Relaxed structures from a DFT study of an adlayer of C2H4 on Rh(111)

They can include metastable forms and reference structures, such as a clean host or a free molecule. Learned potentials proposed many of the starting structures, and made any amorphous part.

A slab (C2H4Rh64), relaxed in rev-vdW-DF2 with the first 32 atoms held:
70
Lattice="10.7803 0 0 -5.3901 9.336 0 0 0 22.5" pbc="T T F"
Rh 0 1.556 6
Rh 2.695 1.556 6
Rh 5.39 1.556 6
Rh 8.085 1.556 6
Rh -1.347 3.89 6
Rh 1.347 3.89 6
Rh 4.043 3.89 6
Rh 6.738 3.89 6
Rh -2.695 6.224 6
Rh 0 6.224 6
Rh 2.695 6.224 6
Rh 5.39 6.224 6
Rh -4.043 8.558 6
Rh -1.348 8.558 6
Rh 1.348 8.558 6
Rh 4.043 8.558 6
Rh 1.347 0.778 8.2
Rh 4.043 0.778 8.2
Rh 6.738 0.778 8.2
Rh 9.433 0.778 8.2
Rh 0 3.112 8.2
Rh 2.695 3.112 8.2
Rh 5.39 3.112 8.2
Rh 8.085 3.112 8.2
Rh -1.347 5.446 8.2
Rh 1.347 5.446 8.2
Rh 4.043 5.446 8.2
Rh 6.738 5.446 8.2
Rh -2.695 7.78 8.2
Rh 0 7.78 8.2
Rh 2.695 7.78 8.2
Rh 5.39 7.78 8.2
Rh 2.683 0.005 10.364
Rh 5.391 0.004 10.362
Rh 1.337 2.332 10.367
Rh 4.037 2.338 10.362
Rh 6.738 2.331 10.367
Rh 9.428 2.332 10.361
Rh -0.006 4.671 10.364
Rh 2.692 4.679 10.367
Rh 5.383 4.679 10.368
Rh 8.08 4.671 10.363
Rh -1.353 7.007 10.363
Rh 1.346 7.007 10.361
Rh 4.038 7.018 10.382
Rh 6.729 7.008 10.36
Rh 2.702 9.33 10.387
Rh 5.371 9.329 10.387
Rh 0.005 1.577 12.523
Rh 2.691 1.564 12.529
Rh 5.375 1.565 12.53
Rh 8.061 1.579 12.526
Rh -1.356 3.9 12.529
Rh 1.34 3.898 12.532
Rh 4.035 3.892 12.531
Rh 6.729 3.898 12.529
Rh -2.7 6.229 12.529
Rh -0.013 6.228 12.528
Rh 2.675 6.222 12.522
Rh 5.394 6.219 12.526
Rh -4.028 8.562 12.523
Rh -1.357 8.564 12.529
Rh 1.314 8.562 12.523
Rh 4.035 8.569 12.754
C 4.03 7.861 14.802
C 4.007 9.275 14.801
H 8.467 0.466 15.033
H 10.309 0.496 15.04
H 3.116 7.304 15.03
H 4.958 7.333 15.042

A slab (C2H4Rh64), relaxed in rev-vdW-DF2 with the first 32 atoms held:
70
Lattice="10.7803 0 0 -5.3901 9.336 0 0 0 22.5" pbc="T T F"
Rh 0 1.556 6
Rh 2.695 1.556 6
Rh 5.39 1.556 6
Rh 8.085 1.556 6
Rh -1.347 3.89 6
Rh 1.347 3.89 6
Rh 4.043 3.89 6
Rh 6.738 3.89 6
Rh -2.695 6.224 6
Rh 0 6.224 6
Rh 2.695 6.224 6
Rh 5.39 6.224 6
Rh -4.043 8.558 6
Rh -1.348 8.558 6
Rh 1.348 8.558 6
Rh 4.043 8.558 6
Rh 1.347 0.778 8.2
Rh 4.043 0.778 8.2
Rh 6.738 0.778 8.2
Rh 9.433 0.778 8.2
Rh 0 3.112 8.2
Rh 2.695 3.112 8.2
Rh 5.39 3.112 8.2
Rh 8.085 3.112 8.2
Rh -1.347 5.446 8.2
Rh 1.347 5.446 8.2
Rh 4.043 5.446 8.2
Rh 6.738 5.446 8.2
Rh -2.695 7.78 8.2
Rh 0 7.78 8.2
Rh 2.695 7.78 8.2
Rh 5.39 7.78 8.2
Rh 0.002 0.001 10.367
Rh 8.072 0.001 10.368
Rh 1.348 2.332 10.367
Rh 4.038 2.334 10.361
Rh 6.73 2.332 10.363
Rh 9.428 2.337 10.362
Rh -2.697 4.676 10.363
Rh -0.008 4.679 10.368
Rh 2.689 4.673 10.364
Rh 5.385 4.671 10.363
Rh -4.044 7.006 10.361
Rh -1.354 7.022 10.386
Rh 1.337 7.008 10.361
Rh 4.036 7.005 10.364
Rh -2.692 9.334 10.382
Rh -0.021 9.332 10.386
Rh -0.012 1.563 12.532
Rh 2.683 1.577 12.525
Rh 5.389 1.579 12.519
Rh 8.082 1.564 12.53
Rh -1.356 3.889 12.53
Rh 1.341 3.894 12.529
Rh 4.036 3.899 12.529
Rh 6.73 3.895 12.533
Rh -2.716 6.215 12.519
Rh 0 6.207 12.525
Rh 2.69 6.227 12.53
Rh 5.379 6.226 12.529
Rh -4.067 8.558 12.526
Rh 1.362 8.567 12.526
Rh 4.036 8.562 12.53
Rh -1.35 8.56 12.76
C -0.745 8.191 14.804
C -1.95 8.933 14.805
H 3.463 0.666 15.039
H -0.766 7.123 15.042
H -2.895 8.434 15.041
H 0.199 8.692 15.04

A slab (C2H4Rh64), relaxed in rev-vdW-DF2 with the first 32 atoms held:
70
Lattice="10.7803 0 0 -5.3901 9.336 0 0 0 22.5" pbc="T T F"
Rh 0 1.556 6
Rh 2.695 1.556 6
Rh 5.39 1.556 6
Rh 8.085 1.556 6
Rh -1.347 3.89 6
Rh 1.347 3.89 6
Rh 4.043 3.89 6
Rh 6.738 3.89 6
Rh -2.695 6.224 6
Rh 0 6.224 6
Rh 2.695 6.224 6
Rh 5.39 6.224 6
Rh -4.043 8.558 6
Rh -1.348 8.558 6
Rh 1.348 8.558 6
Rh 4.043 8.558 6
Rh 1.347 0.778 8.2
Rh 4.043 0.778 8.2
Rh 6.738 0.778 8.2
Rh 9.433 0.778 8.2
Rh 0 3.112 8.2
Rh 2.695 3.112 8.2
Rh 5.39 3.112 8.2
Rh 8.085 3.112 8.2
Rh -1.347 5.446 8.2
Rh 1.347 5.446 8.2
Rh 4.043 5.446 8.2
Rh 6.738 5.446 8.2
Rh -2.695 7.78 8.2
Rh 0 7.78 8.2
Rh 2.695 7.78 8.2
Rh 5.39 7.78 8.2
Rh -0.002 0.005 10.361
Rh 2.69 0.016 10.383
Rh 5.381 0.006 10.36
Rh 8.08 0.005 10.363
Rh -1.347 2.338 10.362
Rh 1.354 2.328 10.386
Rh 4.023 2.327 10.387
Rh 6.726 2.339 10.364
Rh 0.001 4.665 10.367
Rh 2.69 4.666 10.361
Rh 5.379 4.666 10.367
Rh 8.08 4.672 10.362
Rh -4.046 7.013 10.367
Rh -1.355 7.013 10.368
Rh 1.342 7.005 10.363
Rh 4.036 7.005 10.364
Rh -0.034 1.56 12.522
Rh 5.404 1.56 12.523
Rh 8.076 1.562 12.529
Rh -1.363 3.899 12.53
Rh 1.323 3.913 12.526
Rh 4.047 3.911 12.523
Rh 6.734 3.899 12.529
Rh -2.703 6.227 12.53
Rh -0.009 6.232 12.529
Rh 2.687 6.235 12.529
Rh 5.382 6.232 12.532
Rh -4.062 8.556 12.523
Rh -1.343 8.553 12.526
Rh 1.343 8.563 12.529
Rh 4.03 8.562 12.528
Rh 2.687 1.567 12.754
C 2.682 0.87 14.804
C 2.659 2.284 14.798
H 1.767 0.314 15.034
H 3.609 0.342 15.047
H 1.727 2.812 15.026
H 3.57 2.841 15.037

A slab (C2H4Rh64), relaxed in rev-vdW-DF2 with the first 32 atoms held:
70
Lattice="10.7803 0 0 -5.3901 9.336 0 0 0 22.5" pbc="T T F"
Rh 0 1.556 6
Rh 2.695 1.556 6
Rh 5.39 1.556 6
Rh 8.085 1.556 6
Rh -1.347 3.89 6
Rh 1.347 3.89 6
Rh 4.043 3.89 6
Rh 6.738 3.89 6
Rh -2.695 6.224 6
Rh 0 6.224 6
Rh 2.695 6.224 6
Rh 5.39 6.224 6
Rh -4.043 8.558 6
Rh -1.348 8.558 6
Rh 1.348 8.558 6
Rh 4.043 8.558 6
Rh 1.347 0.778 8.2
Rh 4.043 0.778 8.2
Rh 6.738 0.778 8.2
Rh 9.433 0.778 8.2
Rh 0 3.112 8.2
Rh 2.695 3.112 8.2
Rh 5.39 3.112 8.2
Rh 8.085 3.112 8.2
Rh -1.347 5.446 8.2
Rh 1.347 5.446 8.2
Rh 4.043 5.446 8.2
Rh 6.738 5.446 8.2
Rh -2.695 7.78 8.2
Rh 0 7.78 8.2
Rh 2.695 7.78 8.2
Rh 5.39 7.78 8.2
Rh 2.69 0 10.367
Rh 5.396 0 10.376
Rh 8.079 0.004 10.373
Rh 10.765 -0.001 10.377
Rh 1.336 2.333 10.363
Rh 4.045 2.332 10.362
Rh 6.742 2.33 10.373
Rh 9.419 2.329 10.373
Rh -0.008 4.668 10.365
Rh 2.689 4.672 10.36
Rh 5.387 4.667 10.368
Rh 8.08 4.667 10.363
Rh -1.351 7.005 10.364
Rh 1.344 7.011 10.371
Rh 4.035 7.011 10.369
Rh 6.73 7.005 10.363
Rh 0.014 1.571 12.522
Rh 2.687 1.558 12.529
Rh 5.359 1.573 12.525
Rh -1.354 3.906 12.528
Rh 1.34 3.89 12.528
Rh 4.029 3.891 12.528
Rh 6.726 3.909 12.529
Rh -2.704 6.233 12.53
Rh -0.013 6.221 12.53
Rh 2.689 6.189 12.514
Rh 5.386 6.221 12.529
Rh -4.053 8.56 12.531
Rh -1.353 8.558 12.531
Rh 8.077 1.597 12.615
Rh 1.343 8.561 12.6
Rh 4.03 8.558 12.603
C 2.675 8.987 14.404
C 8.06 1.083 14.659
H 1.78 8.4 14.725
H 3.586 8.413 14.71
H 7.141 1.501 15.087
H 8.976 1.508 15.089

A slab (C4H8Rh64), relaxed in rev-vdW-DF2 with the first 32 atoms held:
76
Lattice="10.7803 0 0 -5.3901 9.336 0 0 0 22.5" pbc="T T F"
Rh 0 1.556 6
Rh 2.695 1.556 6
Rh 5.39 1.556 6
Rh 8.085 1.556 6
Rh -1.347 3.89 6
Rh 1.347 3.89 6
Rh 4.043 3.89 6
Rh 6.738 3.89 6
Rh -2.695 6.224 6
Rh 0 6.224 6
Rh 2.695 6.224 6
Rh 5.39 6.224 6
Rh -4.043 8.558 6
Rh -1.348 8.558 6
Rh 1.348 8.558 6
Rh 4.043 8.558 6
Rh 1.347 0.778 8.2
Rh 4.043 0.778 8.2
Rh 6.738 0.778 8.2
Rh 9.433 0.778 8.2
Rh 0 3.112 8.2
Rh 2.695 3.112 8.2
Rh 5.39 3.112 8.2
Rh 8.085 3.112 8.2
Rh -1.347 5.446 8.2
Rh 1.347 5.446 8.2
Rh 4.043 5.446 8.2
Rh 6.738 5.446 8.2
Rh -2.695 7.78 8.2
Rh 0 7.78 8.2
Rh 2.695 7.78 8.2
Rh 5.39 7.78 8.2
Rh 2.7 0.011 10.36
Rh 5.395 0.003 10.389
Rh 10.768 0.004 10.361
Rh 1.346 2.339 10.356
Rh 4.044 2.345 10.384
Rh 6.729 2.334 10.354
Rh 9.423 2.333 10.362
Rh 0.005 4.679 10.36
Rh 2.7 4.671 10.389
Rh 5.37 4.66 10.387
Rh 8.073 4.672 10.361
Rh -1.349 7.007 10.356
Rh 1.349 7.013 10.384
Rh 4.034 7.002 10.354
Rh 6.727 7.001 10.362
Rh 2.675 9.328 10.387
Rh -0.007 1.563 12.526
Rh 2.669 1.556 12.518
Rh 5.385 1.567 12.517
Rh 8.094 1.577 12.519
Rh -1.354 3.898 12.528
Rh 1.317 3.889 12.521
Rh 6.754 3.901 12.52
Rh -2.702 6.231 12.526
Rh -0.026 6.224 12.518
Rh 2.689 6.235 12.517
Rh 5.399 6.245 12.519
Rh -4.049 8.566 12.528
Rh -1.379 8.557 12.521
Rh 4.059 8.569 12.52
Rh 4.037 3.899 12.764
Rh 1.342 8.567 12.764
C 4.158 3.179 14.8
C 3.882 4.567 14.811
C 1.46 7.846 14.8
C 1.189 9.235 14.811
H 5.568 0.244 15.046
H 3.357 2.467 15.027
H 5.167 2.83 15.041
H 2.87 4.91 15.046
H 0.658 7.136 15.026
H 2.468 7.494 15.041
H 7.378 0.603 15.06
H 4.68 5.274 15.06

A slab (C4H8Rh64), relaxed in rev-vdW-DF2 with the first 32 atoms held:
76
Lattice="10.7803 0 0 -5.3901 9.336 0 0 0 22.5" pbc="T T F"
Rh 0 1.556 6
Rh 2.695 1.556 6
Rh 5.39 1.556 6
Rh 8.085 1.556 6
Rh -1.347 3.89 6
Rh 1.347 3.89 6
Rh 4.043 3.89 6
Rh 6.738 3.89 6
Rh -2.695 6.224 6
Rh 0 6.224 6
Rh 2.695 6.224 6
Rh 5.39 6.224 6
Rh -4.043 8.558 6
Rh -1.348 8.558 6
Rh 1.348 8.558 6
Rh 4.043 8.558 6
Rh 1.347 0.778 8.2
Rh 4.043 0.778 8.2
Rh 6.738 0.778 8.2
Rh 9.433 0.778 8.2
Rh 0 3.112 8.2
Rh 2.695 3.112 8.2
Rh 5.39 3.112 8.2
Rh 8.085 3.112 8.2
Rh -1.347 5.446 8.2
Rh 1.347 5.446 8.2
Rh 4.043 5.446 8.2
Rh 6.738 5.446 8.2
Rh -2.695 7.78 8.2
Rh 0 7.78 8.2
Rh 2.695 7.78 8.2
Rh 5.39 7.78 8.2
Rh 2.698 0 10.356
Rh 10.772 -0.001 10.358
Rh 1.341 2.337 10.358
Rh 4.044 2.331 10.364
Rh 6.735 2.339 10.362
Rh 9.418 2.336 10.365
Rh -2.699 4.688 10.384
Rh -0.006 4.681 10.359
Rh 2.687 4.679 10.364
Rh 5.39 4.673 10.357
Rh -4.036 7.001 10.381
Rh -1.362 6.998 10.382
Rh 1.334 7.017 10.384
Rh 4.043 7.004 10.361
Rh 0.001 9.323 10.386
Rh 2.674 9.328 10.382
Rh -0.004 1.564 12.526
Rh 2.679 1.568 12.527
Rh 5.362 1.577 12.524
Rh 8.092 1.572 12.518
Rh -1.34 3.878 12.521
Rh 1.343 3.89 12.528
Rh 4.029 3.894 12.526
Rh 6.722 3.879 12.517
Rh -0.004 6.215 12.515
Rh 2.696 6.216 12.521
Rh 5.361 6.233 12.521
Rh -4.06 8.587 12.518
Rh -1.38 8.573 12.516
Rh 4.054 8.567 12.519
Rh -2.711 6.221 12.76
Rh 1.346 8.572 12.758
C 7.335 5.89 14.773
C -2.166 6.492 14.824
C 1.432 7.918 14.812
C 1.312 9.329 14.787
H 5.743 0.462 15.028
H 7.579 0.612 15.003
H 7.232 4.823 14.999
H 6.444 6.489 14.991
H 2.397 7.46 15.045
H -1.298 5.879 15.083
H 0.566 7.304 15.073
H -2.077 7.554 15.075

A slab (C4H8Rh64), relaxed in rev-vdW-DF2 with the first 32 atoms held:
76
Lattice="10.7803 0 0 -5.3901 9.336 0 0 0 22.5" pbc="T T F"
Rh 0 1.556 6
Rh 2.695 1.556 6
Rh 5.39 1.556 6
Rh 8.085 1.556 6
Rh -1.347 3.89 6
Rh 1.347 3.89 6
Rh 4.043 3.89 6
Rh 6.738 3.89 6
Rh -2.695 6.224 6
Rh 0 6.224 6
Rh 2.695 6.224 6
Rh 5.39 6.224 6
Rh -4.043 8.558 6
Rh -1.348 8.558 6
Rh 1.348 8.558 6
Rh 4.043 8.558 6
Rh 1.347 0.778 8.2
Rh 4.043 0.778 8.2
Rh 6.738 0.778 8.2
Rh 9.433 0.778 8.2
Rh 0 3.112 8.2
Rh 2.695 3.112 8.2
Rh 5.39 3.112 8.2
Rh 8.085 3.112 8.2
Rh -1.347 5.446 8.2
Rh 1.347 5.446 8.2
Rh 4.043 5.446 8.2
Rh 6.738 5.446 8.2
Rh -2.695 7.78 8.2
Rh 0 7.78 8.2
Rh 2.695 7.78 8.2
Rh 5.39 7.78 8.2
Rh 2.701 0.006 10.361
Rh 5.393 0.005 10.385
Rh 10.767 0.001 10.364
Rh 1.347 2.338 10.356
Rh 4.043 2.349 10.388
Rh 6.729 2.335 10.354
Rh 9.424 2.333 10.36
Rh 0.006 4.674 10.361
Rh 2.698 4.673 10.386
Rh 5.369 4.663 10.386
Rh 8.072 4.669 10.364
Rh -1.348 7.006 10.356
Rh 1.348 7.016 10.387
Rh 4.034 7.003 10.354
Rh 6.729 7.001 10.36
Rh 2.673 9.331 10.386
Rh -0.006 1.562 12.526
Rh 2.67 1.55 12.518
Rh 5.388 1.559 12.517
Rh 8.09 1.577 12.518
Rh -1.352 3.895 12.53
Rh 1.322 3.886 12.521
Rh 6.755 3.903 12.521
Rh -2.701 6.23 12.526
Rh -0.025 6.218 12.518
Rh 2.693 6.227 12.517
Rh 5.396 6.245 12.518
Rh -4.047 8.563 12.53
Rh -1.373 8.554 12.521
Rh 4.06 8.571 12.521
Rh 4.041 3.893 12.769
Rh 1.345 8.56 12.768
C 4.586 3.45 14.81
C 3.483 4.338 14.807
C 1.908 8.138 14.808
C 0.771 8.983 14.805
H 6.282 0.708 15.045
H 4.42 2.395 15.049
H 2.483 3.961 15.045
H 3.646 5.394 15.045
H 1.784 7.078 15.047
H -0.214 8.567 15.043
H 5.584 3.828 15.052
H 2.89 8.555 15.051

A slab (C4H8Rh64), relaxed in rev-vdW-DF2 with the first 32 atoms held:
76
Lattice="10.7803 0 0 -5.3901 9.336 0 0 0 22.5" pbc="T T F"
Rh 0 1.556 6
Rh 2.695 1.556 6
Rh 5.39 1.556 6
Rh 8.085 1.556 6
Rh -1.347 3.89 6
Rh 1.347 3.89 6
Rh 4.043 3.89 6
Rh 6.738 3.89 6
Rh -2.695 6.224 6
Rh 0 6.224 6
Rh 2.695 6.224 6
Rh 5.39 6.224 6
Rh -4.043 8.558 6
Rh -1.348 8.558 6
Rh 1.348 8.558 6
Rh 4.043 8.558 6
Rh 1.347 0.778 8.2
Rh 4.043 0.778 8.2
Rh 6.738 0.778 8.2
Rh 9.433 0.778 8.2
Rh 0 3.112 8.2
Rh 2.695 3.112 8.2
Rh 5.39 3.112 8.2
Rh 8.085 3.112 8.2
Rh -1.347 5.446 8.2
Rh 1.347 5.446 8.2
Rh 4.043 5.446 8.2
Rh 6.738 5.446 8.2
Rh -2.695 7.78 8.2
Rh 0 7.78 8.2
Rh 2.695 7.78 8.2
Rh 5.39 7.78 8.2
Rh 0.007 0.005 10.388
Rh 5.376 0.001 10.365
Rh 8.091 0.008 10.366
Rh -1.35 2.345 10.379
Rh 1.339 2.335 10.354
Rh 4.032 2.333 10.362
Rh 6.736 2.338 10.356
Rh -2.692 4.667 10.384
Rh -0.022 4.66 10.386
Rh 2.683 4.673 10.361
Rh 5.394 4.679 10.362
Rh -4.04 7.018 10.389
Rh -1.357 7.001 10.355
Rh 1.337 6.999 10.363
Rh 4.042 7.008 10.357
Rh -2.712 9.332 10.381
Rh -0.004 1.574 12.516
Rh 2.692 1.575 12.518
Rh 5.38 1.56 12.527
Rh 8.058 1.558 12.519
Rh 1.361 3.899 12.52
Rh 4.032 3.895 12.528
Rh 6.704 3.888 12.52
Rh -2.706 6.228 12.517
Rh 0.007 6.242 12.519
Rh 2.686 6.23 12.527
Rh 5.368 6.214 12.519
Rh -1.339 8.562 12.523
Rh 1.339 8.564 12.528
Rh 4.012 8.566 12.523
Rh -1.357 3.899 12.764
Rh -4.055 8.563 12.763
C -1.309 3.187 14.805
C -1.443 4.597 14.807
C -4.701 8.284 14.805
C -3.423 8.893 14.802
H 2.063 0.624 15.028
H 8.605 2.559 15.032
H -0.341 2.738 15.047
H -2.416 5.043 15.039
H -2.535 8.3 15.045
H 5.192 8.882 15.034
H -0.58 5.223 15.05
H 5.983 7.221 15.05

A slab (C6H12Rh64), relaxed in rev-vdW-DF2 with the first 32 atoms held:
82
Lattice="10.7803 0 0 -5.3901 9.336 0 0 0 22.5" pbc="T T F"
Rh 0 1.556 6
Rh 2.695 1.556 6
Rh 5.39 1.556 6
Rh 8.085 1.556 6
Rh -1.347 3.89 6
Rh 1.347 3.89 6
Rh 4.043 3.89 6
Rh 6.738 3.89 6
Rh -2.695 6.224 6
Rh 0 6.224 6
Rh 2.695 6.224 6
Rh 5.39 6.224 6
Rh -4.043 8.558 6
Rh -1.348 8.558 6
Rh 1.348 8.558 6
Rh 4.043 8.558 6
Rh 1.347 0.778 8.2
Rh 4.043 0.778 8.2
Rh 6.738 0.778 8.2
Rh 9.433 0.778 8.2
Rh 0 3.112 8.2
Rh 2.695 3.112 8.2
Rh 5.39 3.112 8.2
Rh 8.085 3.112 8.2
Rh -1.347 5.446 8.2
Rh 1.347 5.446 8.2
Rh 4.043 5.446 8.2
Rh 6.738 5.446 8.2
Rh -2.695 7.78 8.2
Rh 0 7.78 8.2
Rh 2.695 7.78 8.2
Rh 5.39 7.78 8.2
Rh 2.686 0.001 10.381
Rh 5.381 0.005 10.386
Rh 1.356 2.337 10.356
Rh 4.039 2.335 10.396
Rh 6.715 2.326 10.369
Rh 9.421 2.327 10.356
Rh 0.003 4.677 10.357
Rh 2.694 4.675 10.383
Rh 5.372 4.666 10.374
Rh 8.066 4.671 10.361
Rh -1.344 7.011 10.355
Rh 1.349 7.009 10.394
Rh 4.028 6.997 10.367
Rh 6.724 7.019 10.383
Rh 2.683 9.325 10.372
Rh 5.39 9.327 10.385
Rh -0.017 1.581 12.518
Rh 2.67 1.575 12.516
Rh 8.103 1.581 12.51
Rh -1.359 3.9 12.524
Rh 1.308 3.888 12.515
Rh 6.738 3.895 12.524
Rh -2.688 6.209 12.517
Rh -0.02 6.222 12.522
Rh 5.403 6.226 12.504
Rh -1.368 8.542 12.511
Rh 4.019 8.57 12.52
Rh 5.398 1.554 12.634
Rh 4.03 3.913 12.645
Rh 2.7 6.22 12.635
Rh 1.334 8.583 12.639
Rh -4.055 8.569 12.771
C 5.675 1.05 14.681
C 3.718 4.447 14.683
C 2.948 5.7 14.682
C 0.985 9.093 14.678
C -4.679 8.227 14.806
C -3.436 8.906 14.808
H 1.984 0.639 15.047
H 1.915 5.62 15.048
H 6.072 7.159 15.045
H -2.521 8.356 15.05
H 5.186 8.777 15.046
H 4.648 1.038 15.072
H 6.253 1.9 15.069
H 3.187 3.566 15.072
H 4.743 4.518 15.075
H 3.464 6.579 15.093
H 0.407 8.236 15.053
H 2.008 9.109 15.082

A slab (C6H12Rh64), relaxed in rev-vdW-DF2 with the first 32 atoms held:
82
Lattice="10.7803 0 0 -5.3901 9.336 0 0 0 22.5" pbc="T T F"
Rh 0 1.556 6
Rh 2.695 1.556 6
Rh 5.39 1.556 6
Rh 8.085 1.556 6
Rh -1.347 3.89 6
Rh 1.347 3.89 6
Rh 4.043 3.89 6
Rh 6.738 3.89 6
Rh -2.695 6.224 6
Rh 0 6.224 6
Rh 2.695 6.224 6
Rh 5.39 6.224 6
Rh -4.043 8.558 6
Rh -1.348 8.558 6
Rh 1.348 8.558 6
Rh 4.043 8.558 6
Rh 1.347 0.778 8.2
Rh 4.043 0.778 8.2
Rh 6.738 0.778 8.2
Rh 9.433 0.778 8.2
Rh 0 3.112 8.2
Rh 2.695 3.112 8.2
Rh 5.39 3.112 8.2
Rh 8.085 3.112 8.2
Rh -1.347 5.446 8.2
Rh 1.347 5.446 8.2
Rh 4.043 5.446 8.2
Rh 6.738 5.446 8.2
Rh -2.695 7.78 8.2
Rh 0 7.78 8.2
Rh 2.695 7.78 8.2
Rh 5.39 7.78 8.2
Rh 0.005 0.005 10.381
Rh 5.377 0.02 10.386
Rh 8.09 0.008 10.358
Rh 1.348 2.333 10.355
Rh 4.045 2.325 10.382
Rh 6.723 2.329 10.374
Rh 9.422 2.345 10.382
Rh -0.022 4.659 10.38
Rh 2.687 4.667 10.355
Rh 5.396 4.675 10.358
Rh 8.084 4.659 10.384
Rh -4.039 7.014 10.381
Rh -1.353 7.009 10.354
Rh 1.333 7.004 10.359
Rh 4.041 7.007 10.351
Rh -2.711 9.331 10.383
Rh -0.004 1.572 12.511
Rh 2.669 1.573 12.515
Rh 8.078 1.552 12.51
Rh 1.361 3.902 12.516
Rh 4.023 3.917 12.517
Rh 6.709 3.899 12.51
Rh -2.703 6.227 12.513
Rh 0.008 6.24 12.515
Rh 2.685 6.23 12.522
Rh 5.369 6.212 12.512
Rh -1.35 8.544 12.514
Rh 1.351 8.544 12.518
Rh 4.011 8.565 12.519
Rh 5.382 1.559 12.768
Rh -1.345 3.903 12.772
Rh -4.062 8.554 12.76
C 5.924 8.156 14.745
C 4.753 1.33 14.813
C 6.056 1.882 14.793
C -1.172 3.251 14.819
C -1.451 4.64 14.8
C -3.599 8.804 14.837
H 6.91 1.243 15.037
H 3.898 1.972 15.047
H -0.158 2.91 15.046
H 6.196 2.946 15.015
H -0.648 5.353 15.015
H 5.849 7.085 14.958
H 5.007 8.719 14.953
H 4.625 0.275 15.07
H 1.834 0.527 15.107
H 8.821 2.542 15.085
H -2.455 4.996 15.05
H -2.714 8.222 15.112

A slab (C6H12Rh64), relaxed in rev-vdW-DF2 with the first 32 atoms held:
82
Lattice="10.7803 0 0 -5.3901 9.336 0 0 0 22.5" pbc="T T F"
Rh 0 1.556 6
Rh 2.695 1.556 6
Rh 5.39 1.556 6
Rh 8.085 1.556 6
Rh -1.347 3.89 6
Rh 1.347 3.89 6
Rh 4.043 3.89 6
Rh 6.738 3.89 6
Rh -2.695 6.224 6
Rh 0 6.224 6
Rh 2.695 6.224 6
Rh 5.39 6.224 6
Rh -4.043 8.558 6
Rh -1.348 8.558 6
Rh 1.348 8.558 6
Rh 4.043 8.558 6
Rh 1.347 0.778 8.2
Rh 4.043 0.778 8.2
Rh 6.738 0.778 8.2
Rh 9.433 0.778 8.2
Rh 0 3.112 8.2
Rh 2.695 3.112 8.2
Rh 5.39 3.112 8.2
Rh 8.085 3.112 8.2
Rh -1.347 5.446 8.2
Rh 1.347 5.446 8.2
Rh 4.043 5.446 8.2
Rh 6.738 5.446 8.2
Rh -2.695 7.78 8.2
Rh 0 7.78 8.2
Rh 2.695 7.78 8.2
Rh 5.39 7.78 8.2
Rh 1.344 2.336 10.349
Rh 0.008 0.004 10.385
Rh 2.68 -0.001 10.379
Rh 5.373 0.009 10.364
Rh 8.091 0.01 10.362
Rh -1.35 2.347 10.379
Rh 6.731 2.341 10.351
Rh 4.03 2.351 10.384
Rh -0.013 4.657 10.385
Rh 2.695 4.666 10.381
Rh 5.377 4.671 10.383
Rh 8.081 4.665 10.385
Rh -4.042 7.012 10.386
Rh -1.355 7.001 10.35
Rh 1.343 6.993 10.361
Rh 4.043 7.004 10.351
Rh 5.388 1.538 12.519
Rh -0.006 1.569 12.514
Rh 2.679 1.561 12.51
Rh 8.061 1.555 12.517
Rh 1.343 3.889 12.514
Rh 6.727 3.891 12.513
Rh -2.701 6.23 12.513
Rh 0.003 6.244 12.518
Rh 2.681 6.248 12.519
Rh 5.372 6.231 12.509
Rh -1.339 8.556 12.52
Rh 1.34 8.563 12.524
Rh 4.013 8.569 12.52
Rh -1.355 3.898 12.77
Rh 4.036 3.892 12.778
Rh -4.053 8.561 12.772
C -1.334 3.183 14.805
C 4.644 3.541 14.813
C 3.414 4.246 14.809
C -1.403 4.599 14.808
C -4.68 8.24 14.808
C -3.433 8.912 14.806
H 1.997 0.646 15.037
H 8.554 2.593 15.034
H -0.389 2.686 15.047
H 2.486 3.717 15.046
H -2.352 5.093 15.044
H 3.397 5.315 15.046
H -2.516 8.365 15.047
H 5.184 8.791 15.044
H 4.659 2.473 15.053
H 5.571 4.071 15.055
H -0.513 5.187 15.051
H 6.062 7.173 15.05
